Relaxed point defects in BLiBe2O4 (Pmn21)

Each is one defect in a periodic cell, named by the atoms that it adds and removes. Nearby atoms may have rearranged, and its site needn't be the most stable one. Unless it was free, the lattice is the bulk crystal's, which may come from another functional.

One O vacancy (B16Be32Li16O63), relaxed in r2SCAN:
127
Lattice="-5.5921 0 8.7366 5.5921 0 8.7366 16.7763 9.1606 0" pbc="T T T"
O 5.591 3.571 1.49
O 8.397 3.969 1.865
B 2.693 0.918 2.148
Be 6.994 3.065 2.188
Be 15.375 7.651 2.194
O 2.771 1.025 3.657
O 8.388 5.581 3.678
O 4.414 3.043 3.815
O 6.772 3.041 3.816
O 12.357 7.621 3.819
O 15.595 7.619 3.82
O -0.002 0.607 4.04
O 11.182 5.187 4.046
Li 8.388 3.824 4.318
Li 13.977 8.402 4.317
Be 1.393 1.51 4.366
Be 4.185 1.513 4.357
B 5.593 3.727 4.379
Be 9.785 6.096 4.371
Be 12.577 6.092 4.373
B 16.775 8.308 4.377
O 5.596 3.573 5.864
O 16.775 8.161 5.861
O 1.616 1.538 6.002
O 3.975 1.536 5.996
O 9.568 6.121 6.003
O 12.802 6.118 6.003
O 8.389 3.972 6.236
O 13.979 8.551 6.234
O 19.571 8.552 6.232
Li 0 0.756 6.506
Li 11.184 5.333 6.503
B 2.797 0.852 6.561
Be 4.196 3.062 6.556
Be 6.999 3.062 6.557
Be 9.788 3.067 6.551
B 8.389 5.435 6.564
B 13.982 5.431 6.565
Be 12.583 7.648 6.558
Be 15.377 7.648 6.558
Be 18.174 7.649 6.556
O -2.791 1.003 8.041
O 2.804 1.003 8.045
O 8.391 5.588 8.046
O 13.983 5.58 8.047
O 1.182 3.041 8.185
O 4.425 3.032 8.188
O 6.789 3.028 8.198
O 10.009 3.045 8.177
O 10.01 7.634 8.189
O 12.366 7.619 8.189
O 15.596 7.62 8.187
O 17.952 7.622 8.188
O -0.003 0.612 8.425
O 5.598 5.175 8.435
O 11.186 5.19 8.421
O 5.625 0.62 8.463
Be -1.403 1.521 8.739
Be 1.399 1.512 8.743
B 11.186 3.727 8.745
Li 2.803 3.821 8.684
Li 8.398 3.831 8.686
Be 6.99 6.094 8.745
Be 9.79 6.098 8.743
Be 12.584 6.091 8.745
Be 15.379 6.092 8.747
Li 13.978 8.412 8.696
Li 19.571 8.405 8.689
Be 4.2 1.511 8.754
Be 7.025 1.509 8.762
B 5.605 3.711 8.754
B 11.194 8.305 8.763
B 16.773 8.31 8.751
O 5.618 3.532 10.234
O 11.183 8.153 10.237
O 16.769 8.162 10.231
O -1.67 1.562 10.35
O 1.619 1.537 10.37
O 3.982 1.528 10.378
O 7.206 6.12 10.373
O 9.564 6.119 10.371
O 12.801 6.115 10.373
O 15.158 6.125 10.374
O 8.386 3.968 10.601
O 19.569 8.548 10.606
O 13.944 8.572 10.595
Li 5.681 0.788 10.829
Li -0.03 0.769 10.857
B 2.797 0.846 10.935
Be 7.031 3.039 10.927
Be 4.196 3.054 10.93
Be 9.776 3.068 10.921
Li 5.593 5.318 10.862
Li 11.183 5.332 10.871
B 8.384 5.436 10.934
B 13.981 5.432 10.933
Be 12.586 7.653 10.928
Be 15.363 7.666 10.927
Be 18.168 7.65 10.929
O 2.793 1 12.414
O 8.386 5.581 12.414
O 6.769 3.036 12.544
O 4.412 3.039 12.554
O 12.361 7.618 12.558
O 15.59 7.627 12.555
O -0.005 0.61 12.779
O 11.184 5.187 12.79
Li 13.972 8.426 13.036
Be 1.392 1.51 13.106
Be 4.197 1.506 13.103
B 5.591 3.727 13.11
Li 8.387 3.821 13.057
Be 9.788 6.091 13.111
Be 12.58 6.093 13.112
B 16.771 8.313 13.114
O 5.596 3.576 14.591
O 16.776 8.164 14.599
O 1.617 1.537 14.736
O 3.975 1.538 14.734
O 9.568 6.118 14.741
O 12.8 6.119 14.742
O 8.392 3.969 14.973
Li 11.185 5.331 15.247
Li 0.003 0.759 15.256
B 2.796 0.85 15.293
Be 6.993 3.065 15.292
Be 15.377 7.652 15.293
